Relaxed structures from a DFT study of Ti substituting for Si at the coincidence interface of C54 TiSi2(001) with bcc Ta(110)

They can include metastable forms and reference structures, such as a clean host or a free molecule. Learned potentials proposed many of the starting structures, and made any amorphous part.

A periodic cell (Si71Ta60Ti37), relaxed in r2SCAN with the first 33 atoms held:
168
Lattice="7.1153 4.1324 0 -7.2 12.3972 0 -0.6965 -0.1469 22.2986" pbc="T T T"
Ta 2.035 4.507 18.835
Ta 0.564 1.54 19.219
Ta -2.115 6.433 19.221
Ta 0.659 7.025 19.24
Ta 3.507 7.469 19.218
Ta -0.79 9.544 19.167
Ta -2.353 11.867 19.162
Ta -3.794 14.383 19.241
Ta -1.022 14.981 19.207
Ta -0.773 4.052 19.287
Ta 4.842 4.965 19.277
Ta -3.633 8.828 19.296
Ta 0.491 12.584 19.294
Ta 2.095 10.055 19.424
Ta -5.242 11.346 19.424
Si 4.44 3.232 21.324
Si -0.367 5.791 21.334
Si -2.848 10.268 21.32
Si -0.292 11.151 21.319
Si 2.057 1.671 21.457
Si -0.278 2.968 21.527
Ti 2.036 4.512 21.451
Si 4.355 6.055 21.519
Si -3.042 7.256 21.472
Si 2.013 7.353 21.452
Si -0.079 14.169 21.454
Ti -0.282 0.277 21.595
Ti -2.762 4.611 21.595
Ti -0.439 8.493 21.567
Ti -2.695 12.928 21.564
Ti -5.122 8.642 21.68
Si 1.973 9.988 21.915
Si -5.097 11.433 21.916
Si 3.971 3.993 1.295
Si 1.477 5.318 1.286
Ti -0.869 6.698 1.324
Si -0.943 9.436 1.346
Si -0.808 12.267 1.336
Ti -0.882 15.015 1.299
Ti 1.567 2.566 1.391
Si -0.786 3.957 1.385
Si 6.23 5.362 1.366
Ti 3.879 6.745 1.391
Si 1.526 8.113 1.372
Si -3.276 13.601 1.374
Si -3.221 8.104 1.49
Si 3.89 9.455 1.527
Ti -3.169 10.833 1.526
Ti 1.414 10.863 1.508
Si -5.644 12.264 1.515
Si 1.455 13.59 1.46
Si -0.935 13.618 3.447
Ti -0.857 2.586 3.548
Ti 3.901 2.612 3.502
Si 1.563 3.997 3.489
Si 6.31 3.989 3.488
Si -0.914 5.32 3.524
Si 3.841 5.314 3.483
Ti 1.503 6.699 3.476
Si -0.858 8.115 3.495
Ti -0.886 10.859 3.495
Si 1.503 1.226 3.586
Ti -3.25 6.709 3.637
Si 3.911 8.096 3.595
Si -3.28 9.446 3.63
Si 1.449 9.427 3.574
Ti -5.621 10.85 3.586
Si 1.548 12.244 3.574
Si -3.238 12.274 3.572
Ti 0.32 4.599 5.631
Ti 5.07 4.674 5.618
Si 2.708 6.035 5.622
Si 0.287 7.409 5.58
Si 0.29 10.219 5.649
Si -6.881 11.584 5.637
Ti 0.275 12.961 5.571
Si -2.066 14.288 5.593
Si 0.366 1.917 5.719
Si 2.659 3.255 5.654
Si 5.009 7.387 5.721
Ti -2.066 8.726 5.739
Ti 2.68 8.773 5.724
Si -4.399 10.204 5.709
Si -2.043 11.548 5.694
Si 2.581 11.557 5.743
Ti -4.457 12.92 5.693
Si -1.988 5.995 5.785
Si 5.138 3.23 7.64
Si 0.26 6.063 7.589
Si 0.289 14.314 7.646
Ti 0.366 8.797 7.737
Si 2.751 1.922 7.829
Ti 2.535 4.669 7.793
Si 5.061 6.007 7.804
Si 2.564 7.294 7.841
Ti -4.119 8.83 7.832
Si -1.883 10.257 7.796
Ti -2.102 12.989 7.847
Ti 0.366 0.49 7.871
Si 0.196 3.248 7.907
Si 2.687 10.228 7.854
Si -4.442 11.544 7.873
Ti 0.388 11.612 7.922
Ti -2.176 4.616 8.009
Si -1.951 7.268 8.037
Si 3.976 3.838 9.563
Si -5.66 9.491 9.579
Ti 0.594 6.982 9.849
Ti -0.868 14.966 9.847
Si 2.694 8.695 9.854
Ti -2.971 11.133 9.932
Ti 1.425 2.28 9.954
Ti 3.836 6.487 9.963
Si 6.058 5.18 10.082
Ti 1.715 11.012 10.123
Si -5.575 12 10.129
Si -3.246 13.796 10.147
Si -0.877 3.908 10.219
Si -0.44 9.447 10.217
Si -0.501 12.382 10.247
Si -1.967 6.29 10.341
Si 1.864 4.741 10.454
Si -3.469 8.683 10.45
Ta 4.191 3.561 12.07
Ta -5.819 9.822 12.104
Ta -2.931 4.822 12.193
Ta 1.357 8.565 12.198
Ta -1.465 2.404 12.277
Ta -0.106 5.501 12.261
Ta -1.413 7.944 12.273
Ta -7.231 12.339 12.268
Ta -4.425 12.894 12.264
Ta -1.625 13.428 12.305
Ta -0.119 10.967 12.367
Ta 1.347 3.076 12.472
Ta 2.735 6.096 12.45
Ta -4.274 7.328 12.483
Ta -2.969 10.341 12.482
Ta 0.619 1.411 14.632
Ta -0.784 3.956 14.605
Ta 2.08 4.502 14.617
Ta 4.906 5.039 14.562
Ta -2.196 6.417 14.613
Ta 0.637 7.016 14.589
Ta 3.524 7.587 14.621
Ta -5.153 11.347 14.595
Ta 0.585 12.504 14.636
Ta -3.709 14.405 14.566
Ta -0.883 14.962 14.587
Ta -3.691 8.903 14.679
Ta -0.808 9.463 14.652
Ta 2.012 10.004 14.675
Ta -2.289 11.952 14.659
Ta 2.806 6.078 16.85
Ta -1.5 2.426 16.919
Ta 1.312 2.921 16.86
Ta 4.192 3.517 16.869
Ta -2.913 4.93 16.913
Ta -0.099 5.491 16.886
Ta -1.503 7.941 16.91
Ta 1.345 8.556 16.934
Ta -3.016 10.412 16.926
Ta -0.114 11.006 16.931
Ta -7.3 12.33 16.892
Ta -4.464 12.847 16.924
Ta -1.607 13.461 16.885
Ta -4.392 7.394 16.98
Ta -5.847 9.876 16.964

A periodic cell (Si71Ta60Ti37), relaxed in r2SCAN with the first 33 atoms held:
168
Lattice="7.1153 4.1324 0 -7.2 12.3972 0 -0.6965 -0.1469 22.2986" pbc="T T T"
Ta 2.035 4.507 18.835
Ta 0.564 1.54 19.219
Ta -2.115 6.433 19.221
Ta 0.659 7.025 19.24
Ta 3.507 7.469 19.218
Ta -0.79 9.544 19.167
Ta -2.353 11.867 19.162
Ta -3.794 14.383 19.241
Ta -1.022 14.981 19.207
Ta -0.773 4.052 19.287
Ta 4.842 4.965 19.277
Ta -3.633 8.828 19.296
Ta 0.491 12.584 19.294
Ta 2.095 10.055 19.424
Ta -5.242 11.346 19.424
Si 4.44 3.232 21.324
Si -0.367 5.791 21.334
Si -2.848 10.268 21.32
Si -0.292 11.151 21.319
Si 2.057 1.671 21.457
Si -0.278 2.968 21.527
Ti 2.036 4.512 21.451
Si 4.355 6.055 21.519
Si -3.042 7.256 21.472
Si 2.013 7.353 21.452
Si -0.079 14.169 21.454
Ti -0.282 0.277 21.595
Ti -2.762 4.611 21.595
Ti -0.439 8.493 21.567
Ti -2.695 12.928 21.564
Ti -5.122 8.642 21.68
Si 1.973 9.988 21.915
Si -5.097 11.433 21.916
Si 3.979 3.992 1.293
Si 1.485 5.318 1.285
Ti -0.86 6.705 1.322
Si -0.803 12.269 1.35
Ti -0.875 15.011 1.308
Ti 1.575 2.569 1.385
Si -0.777 3.959 1.379
Si 6.238 5.361 1.366
Ti 3.887 6.746 1.389
Si 1.535 8.116 1.368
Si -0.927 9.447 1.36
Si -3.27 13.602 1.375
Si -3.207 8.115 1.483
Si 3.904 9.457 1.52
Ti -3.161 10.834 1.522
Ti 1.426 10.877 1.517
Si -5.639 12.263 1.514
Si 1.462 13.592 1.467
Ti -0.842 2.589 3.543
Ti 3.924 2.61 3.502
Si 1.585 3.998 3.479
Si 6.329 3.988 3.49
Si -0.896 5.325 3.516
Si 3.864 5.312 3.483
Ti 1.526 6.7 3.47
Si -0.825 8.122 3.495
Ti -0.857 10.868 3.524
Si -0.9 13.613 3.481
Si 1.517 1.232 3.573
Ti -3.216 6.72 3.614
Si 3.934 8.101 3.592
Si 1.494 9.427 3.562
Si -3.257 9.452 3.625
Ti -5.604 10.855 3.589
Si -3.223 12.281 3.556
Si 1.56 12.261 3.597
Si 2.681 3.255 5.648
Ti 0.346 4.607 5.611
Ti 5.091 4.676 5.623
Si 2.735 6.04 5.611
Si 0.312 7.413 5.58
Si 0.357 10.206 5.649
Si -6.866 11.581 5.634
Si -2.055 14.276 5.604
Si 0.385 1.924 5.701
Si -2.08 3.266 5.724
Si -4.447 7.415 5.712
Ti -2.022 8.753 5.723
Ti 2.703 8.789 5.723
Si -4.39 10.18 5.716
Si -2.093 11.532 5.681
Ti -4.45 12.918 5.669
Ti 0.3 12.926 5.655
Si -1.964 6.012 5.766
Si 0.297 6.045 7.563
Si 5.131 3.224 7.651
Ti 0.439 8.83 7.734
Si 0.287 14.366 7.679
Ti 0.352 0.513 7.849
Si 2.758 1.912 7.808
Ti 2.568 4.674 7.784
Si 5.085 6.017 7.802
Si 2.611 7.292 7.819
Ti -4.209 8.783 7.846
Si -1.939 10.284 7.801
Si 2.785 10.257 7.819
Si -4.459 11.549 7.809
Si 0.348 11.537 7.84
Ti -2.056 12.964 7.838
Si 0.222 3.255 7.89
Ti -2.098 4.662 8.025
Si -1.798 7.386 8.077
Si 3.996 3.863 9.578
Si -5.718 9.525 9.601
Ti 0.626 6.908 9.815
Si 2.583 8.708 9.801
Ti 1.46 2.281 9.93
Ti -3.245 11.121 9.935
Ti -0.907 14.936 9.866
Ti 3.851 6.538 9.957
Ti -1.115 9.275 10.024
Ti 1.609 11.003 9.993
Si 6.093 5.202 10.068
Si -5.693 12.027 10.128
Si -0.704 12.202 10.085
Si -3.249 13.788 10.126
Si -0.799 3.939 10.233
Si -1.982 6.461 10.344
Si 1.886 4.739 10.457
Si -3.611 8.661 10.535
Ta 4.122 3.516 12.083
Ta -2.949 4.841 12.117
Ta -5.817 9.877 12.103
Ta 1.306 8.579 12.169
Ta -1.494 2.417 12.264
Ta -0.113 5.518 12.275
Ta -0.185 10.945 12.318
Ta -7.29 12.34 12.285
Ta -4.463 12.9 12.258
Ta -1.633 13.42 12.286
Ta 2.716 6.115 12.448
Ta -1.483 7.934 12.389
Ta 1.291 3.076 12.451
Ta -4.379 7.27 12.504
Ta -2.994 10.335 12.49
Ta 0.593 1.421 14.628
Ta -0.801 3.966 14.594
Ta 2.056 4.505 14.614
Ta 4.874 5.045 14.553
Ta -2.233 6.407 14.616
Ta 0.628 7.023 14.588
Ta 3.505 7.6 14.609
Ta -5.179 11.348 14.595
Ta -2.314 11.961 14.648
Ta 0.55 12.491 14.603
Ta -3.74 14.415 14.561
Ta -0.914 14.959 14.586
Ta -3.726 8.893 14.711
Ta -0.839 9.479 14.674
Ta 1.971 9.995 14.669
Ta 2.799 6.083 16.847
Ta -1.511 2.433 16.915
Ta 1.296 2.925 16.861
Ta 4.177 3.519 16.866
Ta -2.925 4.931 16.915
Ta -0.107 5.49 16.889
Ta -1.522 7.942 16.915
Ta 1.333 8.556 16.937
Ta -3.038 10.413 16.934
Ta -0.135 11.01 16.934
Ta -7.317 12.333 16.89
Ta -4.479 12.849 16.92
Ta -1.618 13.464 16.882
Ta -4.413 7.394 16.989
Ta -5.862 9.876 16.958

A periodic cell (Si71Ta60Ti37), relaxed in r2SCAN with the first 33 atoms held:
168
Lattice="7.1153 4.1324 0 -7.2 12.3972 0 -0.6965 -0.1469 22.2986" pbc="T T T"
Ta 2.035 4.507 18.835
Ta 0.564 1.54 19.219
Ta -2.115 6.433 19.221
Ta 0.659 7.025 19.24
Ta 3.507 7.469 19.218
Ta -0.79 9.544 19.167
Ta -2.353 11.867 19.162
Ta -3.794 14.383 19.241
Ta -1.022 14.981 19.207
Ta -0.773 4.052 19.287
Ta 4.842 4.965 19.277
Ta -3.633 8.828 19.296
Ta 0.491 12.584 19.294
Ta 2.095 10.055 19.424
Ta -5.242 11.346 19.424
Si 4.44 3.232 21.324
Si -0.367 5.791 21.334
Si -2.848 10.268 21.32
Si -0.292 11.151 21.319
Si 2.057 1.671 21.457
Si -0.278 2.968 21.527
Ti 2.036 4.512 21.451
Si 4.355 6.055 21.519
Si -3.042 7.256 21.472
Si 2.013 7.353 21.452
Si -0.079 14.169 21.454
Ti -0.282 0.277 21.595
Ti -2.762 4.611 21.595
Ti -0.439 8.493 21.567
Ti -2.695 12.928 21.564
Ti -5.122 8.642 21.68
Si 1.973 9.988 21.915
Si -5.097 11.433 21.916
Si 3.989 4.005 1.295
Si 1.496 5.332 1.289
Ti -0.85 6.716 1.326
Ti -0.865 15.026 1.313
Ti 1.583 2.578 1.393
Si -0.766 3.97 1.376
Si 6.246 5.365 1.377
Ti 3.896 6.759 1.389
Si 1.542 8.13 1.37
Si -0.92 9.459 1.361
Si -0.793 12.287 1.352
Si -3.261 13.617 1.38
Si -3.195 8.136 1.486
Si 3.912 9.473 1.519
Ti -3.151 10.854 1.529
Ti 1.435 10.891 1.519
Si -5.627 12.276 1.519
Si 1.477 13.611 1.471
Ti -0.82 2.605 3.544
Ti 3.949 2.628 3.509
Si 1.6 4.011 3.484
Si 6.373 3.996 3.511
Si -0.882 5.345 3.524
Si 3.885 5.33 3.485
Ti 1.543 6.718 3.477
Si -0.811 8.138 3.497
Ti -0.837 10.881 3.519
Si -0.881 13.627 3.486
Si 1.544 1.236 3.592
Ti -3.198 6.736 3.611
Si 3.954 8.12 3.585
Si 1.51 9.447 3.565
Si -3.242 9.471 3.638
Ti -5.583 10.87 3.601
Si -3.2 12.303 3.576
Si 1.578 12.281 3.6
Si 2.711 3.293 5.644
Ti 0.368 4.649 5.619
Ti 5.121 4.695 5.623
Si 2.764 6.074 5.617
Si 0.341 7.453 5.589
Si -2.033 14.289 5.611
Si 0.4 1.942 5.692
Si -2.059 3.292 5.717
Si -4.41 7.452 5.704
Ti -1.988 8.788 5.737
Ti 2.73 8.813 5.712
Si -4.362 10.221 5.743
Si 0.393 10.243 5.656
Si -6.831 11.527 5.705
Si -2.053 11.553 5.676
Ti -4.433 12.914 5.726
Ti 0.337 12.962 5.671
Si -1.948 6.055 5.78
Si 5.201 3.248 7.646
Si 0.317 6.106 7.583
Ti 0.373 0.558 7.821
Si 2.779 1.967 7.798
Ti 2.567 4.716 7.787
Si 5.094 6.041 7.8
Si 2.62 7.339 7.825
Ti -4.232 8.806 7.839
Ti 0.434 8.87 7.761
Si -1.856 10.261 7.779
Si 2.802 10.267 7.8
Si 0.378 11.612 7.835
Ti -2.035 12.984 7.838
Si 0.4 14.276 7.822
Si 0.219 3.293 7.854
Ti -2.104 4.669 8.007
Si -4.338 11.535 7.95
Si -1.937 7.393 8.06
Si 4 3.89 9.559
Ti 0.67 7.014 9.823
Si 2.751 8.791 9.818
Ti 1.494 2.463 9.878
Ti 1.621 11.034 9.942
Ti -0.946 15.022 9.878
Ti 3.87 6.553 9.969
Ti -5.258 10.029 10
Ti -2.637 11.245 9.979
Si -0.977 1.102 10.075
Si -5.787 12.419 10.06
Si -0.287 12.618 10.139
Si -3.323 13.824 10.123
Si -0.871 3.868 10.21
Si -3.223 8.518 10.245
Si -0.53 9.361 10.188
Si -1.858 6.204 10.285
Si 1.928 4.825 10.48
Ta 4.102 3.527 12.076
Ta -2.928 4.835 12.195
Ta -0.103 5.496 12.245
Ta -1.453 7.908 12.236
Ta 1.338 8.594 12.155
Ta -0.225 10.955 12.249
Ta -4.491 12.824 12.241
Ta -1.479 2.401 12.294
Ta -4.349 7.334 12.345
Ta -7.303 12.265 12.287
Ta -1.759 13.359 12.275
Ta -3.138 10.246 12.399
Ta 1.043 13.77 12.394
Ta 1.321 3.057 12.457
Ta 2.736 6.131 12.48
Ta 0.581 1.4 14.623
Ta -0.799 3.967 14.604
Ta 2.047 4.502 14.616
Ta 4.866 5.034 14.566
Ta -2.226 6.416 14.585
Ta 0.61 7.031 14.569
Ta 3.505 7.609 14.623
Ta -3.742 8.865 14.649
Ta -0.859 9.455 14.598
Ta 1.986 10.003 14.611
Ta -5.204 11.325 14.645
Ta -2.371 11.897 14.626
Ta 0.502 12.439 14.639
Ta -3.768 14.377 14.558
Ta -0.956 14.924 14.607
Ta -1.517 2.432 16.922
Ta 1.29 2.919 16.855
Ta 4.174 3.507 16.862
Ta -2.926 4.935 16.909
Ta -0.11 5.498 16.883
Ta 2.789 6.081 16.852
Ta -1.525 7.942 16.885
Ta 1.331 8.562 16.916
Ta -3.042 10.389 16.918
Ta -0.145 10.986 16.92
Ta -7.327 12.327 16.9
Ta -4.49 12.833 16.932
Ta -1.647 13.442 16.891
Ta -4.412 7.379 16.968
Ta -5.875 9.861 16.977

A slab (Si71Ta60Ti37), relaxed in r2SCAN with the first 33 atoms held:
168
Lattice="7.1153 4.1324 0 -7.2 12.3972 0 0 0 33.49" pbc="T T F"
Ta 2.035 4.507 12.971
Ta -0.79 9.544 13.303
Ta -2.353 11.867 13.297
Ta -1.022 14.981 13.343
Ta 0.564 1.54 13.354
Ta 3.406 1.986 13.377
Ta -0.773 4.052 13.422
Ta 4.842 4.965 13.412
Ta -2.115 6.433 13.356
Ta 0.659 7.025 13.376
Ta 3.507 7.469 13.354
Ta -3.633 8.828 13.431
Ta 0.491 12.584 13.43
Ta 2.095 10.055 13.56
Ta -5.242 11.346 13.56
Si 4.44 3.232 15.46
Si -0.367 5.791 15.47
Si -2.848 10.268 15.456
Si -0.292 11.151 15.455
Si 2.057 1.671 15.593
Ti 2.036 4.512 15.587
Si -3.042 7.256 15.608
Si 2.013 7.353 15.588
Si -0.079 14.169 15.589
Si -0.278 2.968 15.663
Ti 6.833 4.409 15.73
Si 4.355 6.055 15.655
Ti -0.439 8.493 15.702
Ti 4.353 8.743 15.731
Ti -2.695 12.928 15.699
Ti 1.993 12.774 15.815
Si 1.973 9.988 16.05
Si -5.097 11.433 16.051
Ta 1.314 2.972 6.507
Ta 4.163 3.527 6.511
Ta -0.099 5.486 6.513
Ta 2.75 6.04 6.508
Ta 5.59 6.573 6.518
Ta -1.557 7.955 6.532
Ta 1.311 8.522 6.531
Ta 4.16 9.088 6.517
Ta -2.995 10.424 6.543
Ta -0.142 10.983 6.543
Ta 2.704 11.539 6.54
Ta -4.447 12.887 6.529
Ta -1.579 13.453 6.53
Ta 1.274 14.001 6.538
Ta -0.18 16.454 6.515
Ta 0.605 1.456 8.72
Ta -0.818 3.963 8.71
Ta 2.032 4.506 8.686
Ta 4.882 5.05 8.708
Ta -2.239 6.445 8.747
Ta 0.606 7.007 8.72
Ta 3.459 7.556 8.721
Ta -0.834 9.473 8.749
Ta -2.303 11.934 8.747
Ta -3.742 14.402 8.717
Ta -0.898 14.964 8.743
Ta -3.698 8.911 8.771
Ta 2.022 10.036 8.767
Ta -5.159 11.373 8.764
Ta 0.561 12.496 8.77
Ta 1.278 2.923 10.995
Ta 4.162 3.522 11.012
Ta 6.998 4.078 11.043
Ta -0.098 5.489 11.017
Ta 2.788 6.089 10.993
Ta 5.591 6.574 11.049
Ta -1.533 7.944 11.043
Ta 4.183 9.068 11.048
Ta -1.605 13.463 11.037
Ta 1.333 8.557 11.071
Ta -3.012 10.414 11.061
Ta -0.126 10.993 11.063
Ta 2.705 11.528 11.11
Ta -4.469 12.851 11.069
Ta 1.272 14.013 11.108
Si 3.279 3.847 17.74
Si 0.787 5.176 17.739
Ti -1.574 14.866 17.745
Ti 0.875 2.433 17.837
Si -1.466 3.83 17.831
Si 5.542 5.214 17.805
Ti -1.555 6.55 17.769
Ti 3.196 6.6 17.832
Si 0.838 7.959 17.809
Si -1.629 9.286 17.798
Si -1.502 12.13 17.787
Si -3.973 13.459 17.81
Si -3.903 7.966 17.916
Ti 0.725 10.729 17.945
Si -6.336 12.119 17.947
Si 0.765 13.452 17.896
Si 3.203 9.309 17.957
Ti -3.859 10.688 17.954
Ti 3.218 2.46 19.949
Si 5.635 3.84 19.936
Si 3.17 5.16 19.936
Ti 0.841 6.561 19.947
Si -1.509 7.961 19.939
Si -1.625 13.469 19.923
Si 0.823 1.081 20.008
Si 0.864 3.868 19.964
Si -1.597 5.179 20.008
Ti 5.579 6.572 19.975
Si 3.256 7.96 20.028
Si 0.805 9.282 19.992
Ti -1.56 10.713 19.951
Ti 3.203 10.709 20.05
Si -3.914 12.135 19.999
Si 0.84 12.113 20.016
Ti 0.808 14.838 20.02
Si -3.952 9.31 20.054
Si -0.322 1.76 22.103
Si 1.99 3.13 22.092
Ti 4.393 4.489 22.086
Si 2.063 5.884 22.091
Si -0.39 7.282 22.078
Ti -2.712 8.618 22.139
Ti 2.027 8.64 22.132
Si -5.072 10.041 22.147
Si -0.338 10.059 22.058
Si -2.798 11.355 22.104
Si 1.966 11.458 22.123
Ti -5.163 12.755 22.111
Ti -0.402 12.792 22.076
Si -2.756 14.147 22.087
Si -0.464 15.501 22.081
Ti -0.351 4.529 22.168
Si 4.365 7.22 22.153
Si -2.68 5.949 22.262
Si 2.037 1.755 24.223
Si 4.333 3.091 24.222
Ti 6.776 4.453 24.206
Si -0.553 6.092 24.22
Si 1.962 7.158 24.246
Ti -0.106 8.778 24.19
Si 2.362 10.219 24.171
Si -0.341 11.429 24.191
Si -0.369 14.157 24.212
Si -0.367 3.067 24.261
Ti 1.979 4.506 24.278
Si 4.452 5.824 24.267
Si -2.622 9.968 24.254
Si -5.196 11.383 24.289
Ti -2.765 12.734 24.269
Ti 1.99 12.837 24.312
Ti 4.394 8.548 24.377
Ti -2.755 7.564 25.349
Si 2.385 8.713 26.124
Ti -3.839 10.694 26.349
Ti 0.928 10.764 26.28
Si -1.409 11.934 26.325
Si -4.154 13.434 26.326
Ti -1.696 14.685 26.32
Ti 0.807 2.269 26.409
Si -1.524 3.293 26.404
Si 3.175 3.65 26.387
Si 5.566 4.887 26.406
Si -1.561 5.631 26.434
Ti 3.161 6.301 26.39
Ti 0.303 7.276 26.378
Si -6.412 12.008 26.414
Si 0.634 13.553 26.428
Si -1.329 9.436 26.466
Si 0.975 4.775 26.832
Si -4.537 8.378 27.093

A slab (Si71Ta60Ti37), relaxed in r2SCAN with the first 33 atoms held:
168
Lattice="7.1153 4.1324 0 -7.2 12.3972 0 0 0 33.49" pbc="T T F"
Ta 2.035 4.507 12.971
Ta -0.79 9.544 13.303
Ta -2.353 11.867 13.297
Ta -1.022 14.981 13.343
Ta 0.564 1.54 13.354
Ta 3.406 1.986 13.377
Ta -0.773 4.052 13.422
Ta 4.842 4.965 13.412
Ta -2.115 6.433 13.356
Ta 0.659 7.025 13.376
Ta 3.507 7.469 13.354
Ta -3.633 8.828 13.431
Ta 0.491 12.584 13.43
Ta 2.095 10.055 13.56
Ta -5.242 11.346 13.56
Si 4.44 3.232 15.46
Si -0.367 5.791 15.47
Si -2.848 10.268 15.456
Si -0.292 11.151 15.455
Si 2.057 1.671 15.593
Ti 2.036 4.512 15.587
Si -3.042 7.256 15.608
Si 2.013 7.353 15.588
Si -0.079 14.169 15.589
Si -0.278 2.968 15.663
Ti 6.833 4.409 15.73
Si 4.355 6.055 15.655
Ti -0.439 8.493 15.702
Ti 4.353 8.743 15.731
Ti -2.695 12.928 15.699
Ti 1.993 12.774 15.815
Si 1.973 9.988 16.05
Si -5.097 11.433 16.051
Ta 1.315 2.972 6.507
Ta 4.163 3.527 6.511
Ta -0.099 5.486 6.513
Ta 2.75 6.041 6.508
Ta 5.59 6.573 6.518
Ta -1.556 7.955 6.532
Ta 1.312 8.522 6.531
Ta 4.16 9.089 6.517
Ta -2.995 10.424 6.543
Ta -0.142 10.983 6.543
Ta 2.704 11.539 6.54
Ta -4.447 12.887 6.529
Ta -1.579 13.453 6.53
Ta 1.275 14.002 6.538
Ta -0.18 16.454 6.515
Ta 0.606 1.456 8.719
Ta -0.817 3.963 8.709
Ta 2.033 4.507 8.686
Ta 4.882 5.051 8.707
Ta -2.238 6.445 8.746
Ta 0.606 7.007 8.72
Ta 3.459 7.557 8.721
Ta -0.834 9.474 8.749
Ta -2.303 11.934 8.747
Ta -3.742 14.402 8.717
Ta -0.898 14.964 8.743
Ta -3.697 8.911 8.771
Ta 2.022 10.036 8.766
Ta -5.159 11.373 8.764
Ta 0.561 12.497 8.77
Ta 1.279 2.923 10.995
Ta 4.162 3.523 11.012
Ta 6.998 4.079 11.043
Ta -0.097 5.489 11.017
Ta 2.788 6.09 10.993
Ta 5.591 6.575 11.049
Ta -1.533 7.944 11.042
Ta 4.183 9.068 11.049
Ta -1.605 13.463 11.036
Ta 1.333 8.558 11.071
Ta -3.012 10.414 11.061
Ta -0.126 10.994 11.063
Ta 2.705 11.528 11.11
Ta -4.468 12.851 11.068
Ta 1.272 14.013 11.108
Si 3.286 3.853 17.748
Si 0.786 5.171 17.743
Ti 0.88 2.434 17.84
Si -1.463 3.814 17.828
Si 5.538 5.212 17.819
Ti -1.56 6.546 17.756
Ti 3.194 6.593 17.835
Si 0.838 7.948 17.81
Si -1.628 9.283 17.79
Si -1.497 12.137 17.783
Si -3.966 13.47 17.814
Ti -1.565 14.874 17.754
Si -3.902 7.966 17.901
Ti -3.85 10.697 17.945
Si 0.771 13.45 17.904
Si 3.204 9.295 17.951
Ti 0.728 10.724 17.953
Si -6.327 12.127 17.953
Si -1.492 7.951 19.924
Ti -1.558 10.711 19.93
Si -1.619 13.473 19.928
Si 0.823 1.087 20.027
Ti 3.225 2.471 19.963
Si 5.651 3.847 19.963
Si 0.888 3.865 19.976
Si -1.585 5.167 19.969
Si 3.167 5.169 19.961
Ti 0.843 6.552 19.954
Ti 5.585 6.577 20.001
Si 3.247 7.956 20.037
Si -3.963 9.304 20.02
Si 0.802 9.266 19.994
Ti 3.197 10.703 20.018
Si -3.922 12.14 19.989
Si 0.851 12.11 20.031
Ti 0.802 14.845 20.028
Si 1.992 3.133 22.135
Ti -0.351 4.523 22.149
Ti 4.412 4.524 22.104
Si 2.051 5.905 22.148
Si -0.399 7.221 22.096
Ti -2.719 8.62 22.091
Si -5.085 10.015 22.111
Si -0.34 10.049 22.059
Si -2.764 11.39 22.06
Si 1.992 11.375 22.131
Ti -5.125 12.781 22.12
Ti -0.391 12.805 22.098
Si -2.728 14.2 22.083
Si -0.441 15.526 22.144
Si -0.298 1.775 22.157
Si -2.683 5.902 22.156
Si 4.37 7.262 22.159
Ti 2.004 8.646 22.161
Si 4.379 3.119 24.245
Ti -0.287 8.669 24.204
Si -2.665 10.01 24.188
Si -5.063 11.35 24.234
Si -0.433 11.428 24.152
Ti -2.745 12.794 24.197
Ti 2.046 12.769 24.227
Si 2.138 1.748 24.277
Si -0.376 3.135 24.305
Ti 6.851 4.478 24.321
Si -0.386 5.923 24.287
Si 4.395 5.88 24.254
Si -2.748 7.312 24.263
Si 1.985 7.258 24.297
Si 1.975 10.103 24.31
Si -0.278 14.127 24.308
Ti 1.982 4.507 24.351
Ti 4.298 8.658 24.402
Si -1.916 8.645 26.279
Ti 0.225 10.472 26.307
Ti -3.738 10.619 26.317
Ti 0.809 2.239 26.372
Si 5.435 5.156 26.356
Si -1.85 5.964 26.364
Ti 3.168 6.419 26.407
Ti 0.489 7.05 26.359
Ti -4.157 7.265 26.379
Si -6.037 11.835 26.374
Si 0.821 13.229 26.449
Si -3.912 13.391 26.423
Ti -1.493 14.891 26.36
Si -1.475 3.519 26.45
Si 3.333 3.675 26.455
Si 2.33 8.903 26.494
Si -1.697 12.353 26.558
Si 1.29 4.665 26.99
